Relaxed structures from a DFT study of Al on Cu's site in Cu (Fm-3m)

They can include metastable forms and reference structures, such as a clean host or a free molecule. Learned potentials proposed many of the starting structures, and made any amorphous part.

A periodic cell (AlCu215), relaxed in r2SCAN:
216
Lattice="0 10.7276 10.7276 10.7276 0 10.7276 10.7276 10.7276 0" pbc="T T T"
Al 0 0 0
Cu 1.8 1.8 0
Cu 3.581 3.581 0
Cu 5.364 5.364 0
Cu 7.146 7.146 0
Cu 8.927 8.927 0
Cu 1.8 0 1.8
Cu 0 1.8 1.8
Cu 3.581 1.792 1.792
Cu 1.792 3.581 1.792
Cu 5.365 3.577 1.789
Cu 3.577 5.365 1.789
Cu 7.15 5.362 1.789
Cu 8.935 7.147 1.792
Cu 5.362 7.15 1.789
Cu 7.147 8.935 1.792
Cu 10.728 8.927 1.8
Cu 8.927 10.728 1.8
Cu 3.581 0 3.581
Cu 1.792 1.792 3.581
Cu 5.365 1.789 3.577
Cu 0 3.581 3.581
Cu 3.579 3.579 3.579
Cu 7.152 3.576 3.576
Cu 1.789 5.365 3.577
Cu 5.364 5.364 3.577
Cu 8.938 5.362 3.577
Cu 7.149 7.149 3.579
Cu 10.728 7.146 3.581
Cu 3.576 7.152 3.576
Cu 5.362 8.938 3.577
Cu 8.935 8.935 3.581
Cu 7.146 10.728 3.581
Cu 10.728 10.728 3.582
Cu 5.364 0 5.364
Cu 3.577 1.789 5.365
Cu 7.15 1.789 5.362
Cu 1.789 3.577 5.365
Cu 5.364 3.577 5.364
Cu 8.938 3.577 5.362
Cu 0 5.364 5.364
Cu 3.577 5.364 5.364
Cu 7.151 5.364 5.364
Cu 10.728 5.364 5.364
Cu 1.789 7.15 5.362
Cu 5.364 7.151 5.364
Cu 8.938 7.15 5.365
Cu 12.517 7.15 5.365
Cu 3.577 8.938 5.362
Cu 7.15 8.938 5.365
Cu 10.728 8.938 5.364
Cu 14.305 8.938 5.365
Cu 5.364 10.728 5.364
Cu 8.938 10.728 5.364
Cu 12.517 10.728 5.364
Cu 7.15 12.517 5.365
Cu 10.728 12.517 5.364
Cu 8.938 14.305 5.365
Cu 7.146 0 7.146
Cu 8.935 1.792 7.147
Cu 7.149 3.579 7.149
Cu 10.728 3.581 7.146
Cu 0 7.146 7.146
Cu 3.579 7.149 7.149
Cu 1.792 8.935 7.147
Cu 3.581 10.728 7.146
Cu 5.362 1.789 7.15
Cu 3.576 3.576 7.152
Cu 1.789 5.362 7.15
Cu 5.364 5.364 7.151
Cu 8.938 5.365 7.15
Cu 12.517 5.365 7.15
Cu 7.152 7.152 7.152
Cu 10.728 7.152 7.152
Cu 14.304 7.152 7.152
Cu 5.365 8.938 7.15
Cu 8.94 8.94 7.152
Cu 12.516 8.94 7.152
Cu 16.09 8.938 7.15
Cu 7.152 10.728 7.152
Cu 10.728 10.728 7.151
Cu 14.303 10.728 7.152
Cu 5.365 12.517 7.15
Cu 8.94 12.516 7.152
Cu 12.516 12.516 7.152
Cu 7.152 14.304 7.152
Cu 10.728 14.303 7.152
Cu 8.938 16.09 7.15
Cu 8.927 0 8.927
Cu 7.147 1.792 8.935
Cu 10.728 1.8 8.927
Cu 5.362 3.577 8.938
Cu 8.935 3.581 8.935
Cu 3.577 5.362 8.938
Cu 7.15 5.365 8.938
Cu 10.728 5.364 8.938
Cu 14.305 5.365 8.938
Cu 1.792 7.147 8.935
Cu 5.365 7.15 8.938
Cu 8.94 7.152 8.94
Cu 12.516 7.152 8.94
Cu 16.09 7.15 8.938
Cu 0 8.927 8.927
Cu 3.581 8.935 8.935
Cu 7.152 8.94 8.94
Cu 10.728 8.94 8.94
Cu 14.303 8.94 8.94
Cu 1.8 10.728 8.927
Cu 5.364 10.728 8.938
Cu 8.94 10.728 8.94
Cu 12.515 10.728 8.94
Cu 16.091 10.728 8.938
Cu 7.152 12.516 8.94
Cu 10.728 12.515 8.94
Cu 14.303 12.516 8.94
Cu 5.365 14.305 8.938
Cu 8.94 14.303 8.94
Cu 12.516 14.303 8.94
Cu 7.15 16.09 8.938
Cu 10.728 16.091 8.938
Cu 8.927 1.8 10.728
Cu 7.146 3.581 10.728
Cu 10.728 3.582 10.728
Cu 5.364 5.364 10.728
Cu 8.938 5.364 10.728
Cu 12.517 5.364 10.728
Cu 3.581 7.146 10.728
Cu 7.152 7.152 10.728
Cu 10.728 7.151 10.728
Cu 14.303 7.152 10.728
Cu 1.8 8.927 10.728
Cu 5.364 8.938 10.728
Cu 8.94 8.94 10.728
Cu 12.515 8.94 10.728
Cu 16.091 8.938 10.728
Cu 3.582 10.728 10.728
Cu 7.151 10.728 10.728
Cu 10.728 10.728 10.728
Cu 14.304 10.728 10.728
Cu 17.873 10.728 10.728
Cu 5.364 12.517 10.728
Cu 8.94 12.515 10.728
Cu 12.515 12.515 10.728
Cu 16.091 12.517 10.728
Cu 7.152 14.303 10.728
Cu 10.728 14.304 10.728
Cu 14.303 14.303 10.728
Cu 8.938 16.091 10.728
Cu 12.517 16.091 10.728
Cu 10.728 17.873 10.728
Cu 7.15 5.365 12.517
Cu 10.728 5.364 12.517
Cu 5.365 7.15 12.517
Cu 8.94 7.152 12.516
Cu 12.516 7.152 12.516
Cu 7.152 8.94 12.516
Cu 10.728 8.94 12.515
Cu 14.303 8.94 12.516
Cu 5.364 10.728 12.517
Cu 8.94 10.728 12.515
Cu 12.515 10.728 12.515
Cu 16.091 10.728 12.517
Cu 7.152 12.516 12.516
Cu 10.728 12.515 12.515
Cu 14.303 12.516 12.516
Cu 17.875 12.52 12.52
Cu 8.94 14.303 12.516
Cu 12.516 14.303 12.516
Cu 16.09 14.305 12.517
Cu 19.663 14.308 12.52
Cu 10.728 16.091 12.517
Cu 14.305 16.09 12.517
Cu 12.52 17.875 12.52
Cu 14.308 19.663 12.52
Cu 8.938 5.365 14.305
Cu 7.152 7.152 14.304
Cu 10.728 7.152 14.303
Cu 5.365 8.938 14.305
Cu 8.94 8.94 14.303
Cu 12.516 8.94 14.303
Cu 7.152 10.728 14.303
Cu 10.728 10.728 14.304
Cu 14.303 10.728 14.303
Cu 8.94 12.516 14.303
Cu 12.516 12.516 14.303
Cu 16.09 12.517 14.305
Cu 19.663 12.52 14.308
Cu 10.728 14.303 14.303
Cu 14.304 14.304 14.304
Cu 17.876 14.306 14.306
Cu 12.517 16.09 14.305
Cu 16.091 16.091 14.304
Cu 14.306 17.876 14.306
Cu 12.52 19.663 14.308
Cu 8.938 7.15 16.09
Cu 7.15 8.938 16.09
Cu 10.728 8.938 16.091
Cu 8.938 10.728 16.091
Cu 12.517 10.728 16.091
Cu 10.728 12.517 16.091
Cu 14.305 12.517 16.09
Cu 12.517 14.305 16.09
Cu 16.091 14.304 16.091
Cu 14.304 16.091 16.091
Cu 17.878 16.091 16.091
Cu 16.091 17.878 16.091
Cu 10.728 10.728 17.873
Cu 12.52 12.52 17.875
Cu 14.306 14.306 17.876
Cu 16.091 16.091 17.878
Cu 17.876 17.876 17.876
Cu 19.663 19.663 17.875
Cu 14.308 12.52 19.663
Cu 12.52 14.308 19.663
Cu 19.663 17.875 19.663
Cu 17.875 19.663 19.663
